Relaxed structures: P-3m1 La2O2S(01-11) on C2/c BiVO4(110)

3 cells of La2O2S(01-11) on 3 of BiVO4(110), with [10-1-1] along [1-1-2]; the film is strained by +4.3% and −1.3% in the plane and −0.9% along its normal. The learned potential PET-MAD placed the film on the substrate, for up to three pairs of terminations. DFT then relaxed up to 6 Å on each side of the interface, with the rest of the substrate held and the rest of the film rigid, and the same atoms of each slab alone.

The interface (24 Bi, 36 La, 132 O, 18 S and 24 V atoms), relaxed in r2SCAN+rVV10:
234
Lattice="-7.6648 6.323 0 -7.6664 -6.323 0 0 0 50.4" pbc="T T F"
O -9.778 -2.325 7.154
O -4.667 -2.325 7.154
O -7.222 3.998 7.154
Bi -6.342 -4.201 7.387
Bi -8.897 2.122 7.387
Bi -3.786 2.122 7.387
O -13.42 -0.037 7.566
O -8.31 -0.037 7.566
O -3.199 -0.037 7.566
O -8.209 -5.301 8.03
O -10.763 1.022 8.03
O -5.652 1.022 8.03
V -8.828 -1.511 8.23
V -3.718 -1.511 8.23
V -6.272 4.812 8.23
O -7.395 -2.547 8.524
O -9.949 3.776 8.524
O -4.839 3.776 8.524
O -5.26 -4.105 9.238
O -7.814 2.218 9.238
O -2.704 2.218 9.238
V -8.96 -5.154 9.529
V -11.514 1.169 9.529
V -6.404 1.169 9.529
O -9.644 -1.286 9.768
O -4.534 -1.286 9.768
O -7.088 5.037 9.768
O -12.183 -0.229 10.296
O -7.072 -0.229 10.296
O -1.962 -0.229 10.296
O -7.771 -4.564 10.564
Bi -11.449 -2.432 10.624
Bi -6.339 -2.432 10.624
O -10.325 1.76 10.564
O -5.215 1.76 10.564
Bi -8.893 3.891 10.624
Bi -14.027 0.146 11.874
Bi -8.916 0.146 11.874
Bi -3.806 0.146 11.874
O -10.191 -4.097 11.989
O -5.08 -4.097 11.989
O -7.635 2.226 11.989
O -8.228 -2.155 12.217
O -3.117 -2.155 12.217
O -5.672 4.168 12.217
O -10.783 -1.178 12.65
O -5.672 -1.178 12.65
O -8.227 5.145 12.65
V -8.941 -3.512 13.006
V -11.495 2.811 13.006
V -6.385 2.811 13.006
O -7.664 -4.643 13.297
O -10.218 1.681 13.297
O -5.108 1.681 13.297
O -12.773 0.281 13.894
O -7.663 0.281 13.894
O -2.552 0.281 13.894
V -11.496 -0.85 14.185
V -6.385 -0.85 14.185
V -1.275 -0.85 14.185
O -9.654 -3.183 14.541
O -4.543 -3.183 14.541
O -7.098 3.14 14.541
O -12.209 -2.207 14.974
O -7.099 -2.207 14.974
O -9.653 4.116 14.974
O -10.219 -0.305 15.217
O -5.108 -0.305 15.217
O -7.663 6.018 15.217
Bi -6.386 -4.543 15.348
Bi -8.941 1.78 15.348
Bi -3.83 1.78 15.348
Bi -8.941 -1.89 16.523
Bi -3.831 -1.89 16.523
Bi -6.385 4.433 16.523
O -12.774 0.195 16.654
O -7.663 0.195 16.654
O -2.553 0.195 16.654
O -8.229 -4.226 16.897
O -10.784 2.097 16.897
O -5.673 2.097 16.897
O -10.784 -3.249 17.329
O -5.674 -3.249 17.329
O -8.228 3.074 17.329
V -11.497 0.74 17.686
V -6.386 0.74 17.686
V -1.276 0.74 17.686
O -10.22 -0.391 17.977
O -5.109 -0.391 17.977
O -7.664 5.932 17.977
O -12.775 -1.79 18.574
O -7.664 -1.79 18.574
O -2.554 -1.79 18.574
V -11.498 -2.921 18.864
V -6.387 -2.921 18.864
V -8.941 3.402 18.864
O -12.21 1.069 19.221
O -7.099 1.069 19.221
O -1.989 1.069 19.221
O -4.524 2.044 19.639
O -7.031 -4.279 19.692
O -9.625 2.064 19.683
O -7.656 3.999 19.824
O -10.269 -2.355 19.912
O -5.124 -2.314 19.872
Bi -14.092 -0.343 19.944
Bi -3.863 -0.337 19.945
Bi -9.008 -0.307 20.028
Bi -6.369 2.203 21.187
O -2.683 -1.786 21.335
Bi -11.606 2.363 21.286
Bi -8.889 -4.004 21.407
O -7.601 -1.91 21.373
O -12.78 -1.839 21.517
O -10.842 0.147 21.511
O -0.485 0.031 21.557
O -5.597 0.065 21.568
O -8.179 1.029 21.976
V -8.966 4.983 22.255
V -6.361 -1.289 22.384
V -11.476 -1.211 22.405
O -7.89 3.688 22.37
O -10.085 -2.284 22.601
O -13.172 1.182 22.582
O -2.924 1.247 22.557
O -5.048 -2.37 22.722
O -10.379 2.499 23.29
O -5.397 2.235 23.401
O -7.811 -3.9 23.51
V -8.97 1.421 23.476
O -1.781 -1.094 23.868
O -7.068 -0.963 23.868
V -6.357 -4.755 24.014
O -12.072 -1.104 23.987
V -3.857 1.567 23.955
O -9.67 0.017 24.084
Bi -6.368 4.069 24.283
Bi -9.068 -2.009 24.545
Bi -3.563 -2.187 24.57
O -7.921 2.019 24.627
O -14.467 0.149 24.847
O -4.095 0.17 24.914
O -10.928 -3.522 24.966
O -5.457 -3.851 25.198
O -6.155 3.625 26.335
O -6.259 -0.593 26.912
S -9.648 3.642 26.938
La -7.25 1.425 27.04
S -9.511 -0.683 27.161
S -9.448 -4.801 27.308
La -7.092 -2.744 27.295
La -7.305 5.799 27.251
La -11.646 -2.766 27.446
La -4.083 -0.453 27.568
La -11.829 1.458 27.55
O -6.366 -4.865 27.881
O -12.704 -0.808 28.19
O -5.105 1.628 28.201
O -4.928 -2.623 28.272
O -7.765 1.536 29.414
O -7.763 5.617 29.547
O -7.682 -2.64 29.568
La -8.706 -4.805 30.182
La -8.751 -0.597 30.196
La -8.8 3.586 30.206
S -11.009 1.474 30.339
S -10.981 -2.717 30.363
S -3.339 -0.563 30.389
La -13.239 -0.623 30.521
La -5.595 1.539 30.544
La -5.535 -2.71 30.567
O -6.607 -4.831 31.284
O -6.63 -0.548 31.266
O -6.652 3.588 31.263
O -9.241 -4.827 32.567
O -9.241 -0.611 32.567
O -9.24 3.604 32.567
La -10.306 -2.723 33.294
La -2.64 -0.615 33.294
La -10.306 1.493 33.294
S -4.882 -2.711 33.459
S -12.547 -0.604 33.459
S -4.881 1.504 33.459
La -7.121 -4.803 33.625
La -7.12 -0.587 33.625
La -7.119 3.628 33.625
O -8.188 -2.696 34.355
O -8.187 1.52 34.355
O -8.186 5.735 34.355
O -10.799 -2.719 35.663
O -3.133 -0.611 35.663
O -10.798 1.496 35.663
La -4.199 -2.723 36.389
La -11.864 -0.615 36.389
La -4.198 1.493 36.389
S -6.44 -4.819 36.554
S -6.44 -0.604 36.554
S -6.439 3.612 36.554
La -8.678 -2.695 36.72
La -1.012 -0.587 36.72
La -8.678 1.52 36.72
O -9.745 -0.588 37.45
O -2.079 1.52 37.45
O -9.745 3.627 37.45
O -4.691 -2.719 38.758
O -12.357 -0.611 38.758
O -4.691 1.496 38.758
La -5.743 -0.61 39.433
La -13.408 1.498 39.433
La -5.742 3.606 39.433
S -7.989 -2.713 39.615
S -7.989 1.502 39.615
S -7.988 5.718 39.615
La -10.226 -0.606 39.835
La -2.56 1.502 39.835
La -10.226 3.609 39.835
O -11.289 -2.714 40.53
O -3.623 -0.607 40.53
O -11.288 1.501 40.53
O -6.262 -4.818 41.723
O -6.262 -0.603 41.723
O -6.261 3.613 41.723
La -7.271 -2.714 42.437
La -7.271 1.501 42.437
La -7.27 5.717 42.437
La -11.82 -2.712 42.849
S -9.483 -0.608 42.81
La -4.154 -0.604 42.849
La -11.82 1.504 42.849
S -1.817 1.5 42.81
S -9.483 3.607 42.81
O -5.195 -2.713 43.323
O -12.86 -0.606 43.323
O -5.194 1.502 43.323

The strained slab of P-3m1 La2O2S(01-11) alone (36 La, 36 O and 18 S atoms), relaxed in r2SCAN+rVV10:
90
Lattice="-7.6648 6.323 0 -7.6664 -6.323 0 0 0 30.24" pbc="T T F"
O -6.061 -4.837 6.777
O -6.061 -0.622 6.776
O -6.061 3.594 6.776
S -9.437 -4.837 7.296
La -7.101 -2.729 7.261
S -9.436 -0.622 7.297
La -7.101 1.486 7.261
S -9.436 3.594 7.296
La -7.1 5.702 7.261
La -11.638 -2.729 7.662
La -3.972 -0.622 7.662
La -11.637 1.486 7.662
O -4.984 -2.729 8.382
O -12.649 -0.622 8.382
O -4.983 1.486 8.382
O -7.649 -2.728 9.572
O -7.649 1.487 9.573
O -7.649 5.702 9.573
La -8.71 -4.838 10.276
La -8.709 -0.623 10.276
La -8.708 3.593 10.276
S -10.946 -2.73 10.496
S -3.28 -0.622 10.496
S -10.945 1.485 10.496
La -5.518 -2.728 10.678
La -13.183 -0.62 10.678
La -5.517 1.488 10.678
O -6.583 -4.833 11.366
O -6.583 -0.618 11.366
O -6.582 3.598 11.366
O -9.177 -4.845 12.678
O -9.177 -0.629 12.678
O -9.176 3.586 12.678
La -10.242 -2.741 13.405
La -2.576 -0.633 13.405
La -10.242 1.475 13.405
S -4.818 -2.729 13.57
S -12.483 -0.622 13.57
S -4.817 1.486 13.57
La -7.056 -4.821 13.736
La -7.056 -0.605 13.736
La -7.055 3.61 13.736
O -8.123 -2.713 14.466
O -8.123 1.502 14.466
O -8.122 5.717 14.466
O -10.735 -2.737 15.774
O -3.069 -0.629 15.774
O -10.734 1.478 15.774
La -4.135 -2.741 16.5
La -11.8 -0.633 16.5
La -4.134 1.475 16.5
S -6.376 -4.837 16.665
S -6.376 -0.622 16.665
S -6.375 3.594 16.665
La -8.614 -2.713 16.831
La -0.948 -0.605 16.831
La -8.614 1.502 16.831
O -9.681 -0.606 17.561
O -2.015 1.502 17.561
O -9.681 3.61 17.561
O -4.627 -2.737 18.869
O -12.293 -0.629 18.869
O -4.627 1.478 18.869
La -5.679 -0.628 19.544
La -13.344 1.48 19.544
La -5.678 3.588 19.544
S -7.925 -2.731 19.726
S -7.925 1.484 19.726
S -7.924 5.7 19.726
La -10.162 -0.624 19.946
La -2.496 1.484 19.946
La -10.162 3.591 19.946
O -11.225 -2.732 20.641
O -3.559 -0.625 20.641
O -11.224 1.483 20.641
O -6.198 -4.836 21.834
O -6.198 -0.621 21.834
O -6.197 3.595 21.834
La -7.207 -2.732 22.548
La -7.207 1.484 22.548
La -7.206 5.699 22.548
S -9.42 -4.841 22.921
S -9.419 -0.626 22.921
S -9.418 3.589 22.921
La -11.756 -2.729 22.96
La -4.09 -0.622 22.96
La -11.756 1.486 22.96
O -5.131 -2.731 23.434
O -12.796 -0.624 23.434
O -5.13 1.484 23.434
